Relaxed structures from a DFT study of N on O's site in amorphous InGaZnO4

They can include metastable forms and reference structures, such as a clean host or a free molecule. Learned potentials proposed many of the starting structures, and made any amorphous part.

A periodic cell (Ga24In24NO95Zn24, charge -1), relaxed in HSE06:
168
Lattice="12.855 0 0 0 12.855 0 0 0 12.855" pbc="T T T"
O 5.566 7.484 0.18
O 11.264 8.704 0.325
O 8.287 7.481 0.414
O 0.811 7.74 0.405
In 2.796 7.924 0.447
O 3.028 9.976 0.501
Zn 4.756 10.804 0.868
In 7.948 11.599 0.903
O 0.849 3.981 0.974
O 0.217 10.993 1.029
Ga 5.84 0.757 1.149
Zn 7.969 3.336 1.125
Ga 6.72 8.649 1.129
Zn 11.203 10.511 1.138
O 11.132 6.048 1.334
In 11.706 4.148 1.444
In 5.212 5.794 1.384
Zn 0.696 0.458 1.467
Ga 10.28 1.05 1.455
Zn 2.453 3.094 1.626
O 9.895 2.895 1.69
Zn 12.285 7.508 1.736
O 4.352 1.703 1.835
Zn 9.466 6.783 1.913
O 6.664 4.497 1.986
O 7.998 9.77 1.997
O 6.118 12.012 2.039
O 3.51 6.902 2.065
O 2.241 12.21 2.136
O 6.999 1.889 2.163
O 11.809 0.529 2.257
O 5.358 9.429 2.253
O 9.036 12.827 2.292
O 3.776 4.291 2.626
In 1.251 10.535 2.83
O 1.568 1.847 2.927
O 6.237 6.911 2.999
O 10.549 10.596 2.996
In 5.509 3.053 3.099
O 0.301 8.572 3.177
In 3.262 0.662 3.336
O 8.96 5.179 3.403
Ga 3.013 5.706 3.427
N 10.101 7.878 3.408
Ga 9.107 9.425 3.394
Zn 4.68 8.127 3.538
Zn 7.982 0.892 3.633
O 11.814 3.83 3.581
O 1.247 6.063 3.699
In 6.181 10.805 3.719
Zn 9.854 3.334 3.793
Ga 7.18 5.571 3.846
O 2.714 9.347 3.764
Zn 11.068 12.315 3.827
Zn 11.585 9.211 4.091
Ga 1.676 7.887 4.305
In 0.097 1.91 4.416
O 12.794 11.194 4.382
O 4.327 12.036 4.416
O 4.4 2.002 4.619
Ga 0.068 4.943 4.584
O 11.037 1.254 4.698
O 8.466 2.41 4.727
O 6.236 4.239 4.776
O 3.52 6.93 4.753
O 7.949 9.861 4.785
In 9.947 6.427 4.868
O 6.991 12.547 4.913
O 5.319 9.401 5.079
Zn 3.608 10.391 5.15
O 1.015 3.587 5.365
O 7.814 6.652 5.466
O 11.924 6.085 5.55
In 5.259 0.479 5.811
O 0.936 0.651 5.911
Zn 4.729 3.619 5.864
O 11.072 8.947 5.924
Zn 8.13 11.445 6.042
Ga 0.595 11.741 6.002
O 9.984 11.873 5.976
O 1.333 8.057 6.107
In 6.907 8.491 6.134
O 2.206 10.945 6.354
Zn 10.445 0.957 6.503
In 7.707 2.877 6.544
O 9.679 4.986 6.495
O 3.441 4.749 6.592
Zn 12.379 7.716 6.668
Ga 10.773 10.48 6.841
In 3.851 6.801 6.894
O 5.691 2.272 6.976
Ga 1.882 3.841 6.998
Ga 8.152 5.782 7.167
Ga 2.028 9.366 7.208
O 5.867 7.025 7.256
O 8.67 1.222 7.401
O 12.404 11.079 7.435
Zn 11.43 5.227 7.517
O 3.857 9.054 7.475
O 7.124 10.3 7.471
O 11.778 1.822 7.647
O 4.667 12.651 7.655
O 0.602 4.829 7.829
Zn 0.804 1.158 7.856
O 2.453 2.307 7.852
O 7.446 4.307 8.065
O 8.367 7.309 8.15
In 5.124 10.7 8.204
O 11.632 7.05 8.255
O 9.792 10.011 8.312
In 4.356 1.859 8.589
O 2.83 6.814 8.701
O 1.263 9.195 8.811
Zn 6.646 7.211 9.052
In 10.076 8.024 9.132
Ga 8.587 1.097 9.204
Ga 11.433 2.683 9.197
Ga 8.258 10.631 9.172
O 1.045 12.583 9.259
O 11.168 4.492 9.352
In 1.162 5.913 9.47
In 12.691 10.549 9.557
Zn 2.776 12.042 9.743
O 6.941 1.674 9.84
In 3.131 8.612 9.781
O 6.511 11.232 9.832
O 4.766 3.466 9.934
O 3.85 10.539 9.853
O 8.973 12.269 9.936
O 9.845 2.147 9.966
In 6.831 3.818 10.122
O 5.377 8.188 10.124
O 0.054 2.154 10.169
O 4.081 0.675 10.31
O 8.29 9.184 10.406
O 11.314 9.091 10.513
O 6.647 5.896 10.582
O 1.936 4.448 10.75
O 11.816 12.049 10.807
Ga 0.311 0.452 10.942
Ga 11.199 5.493 10.91
O 12.697 6.581 10.925
In 6.066 0.054 10.97
O 9.781 6.683 10.968
Zn 6.346 9.582 10.996
Ga 3.604 3.946 11.289
O 0.94 9.719 11.289
Ga 5.06 6.748 11.394
O 3.244 7.327 11.404
Ga 10.129 12.334 11.421
O 1.985 12.357 11.711
Zn 9.79 2.808 11.788
Ga 12.62 8.309 11.802
In 0.642 3.256 11.896
Zn 8.172 5.985 11.897
O 8.132 3.936 12.003
In 9.569 8.792 12.03
Ga 3.279 0.782 12.068
O 11.371 4.021 12.08
O 4.608 5.096 12.297
O 2.964 2.544 12.394
O 10.09 0.979 12.48
O 0.371 1.292 12.612
Ga 1.556 10.788 12.631
O 9.673 10.979 12.638
O 7.184 0.433 12.652
O 4.666 12.665 12.727
O 6.506 10.168 12.76
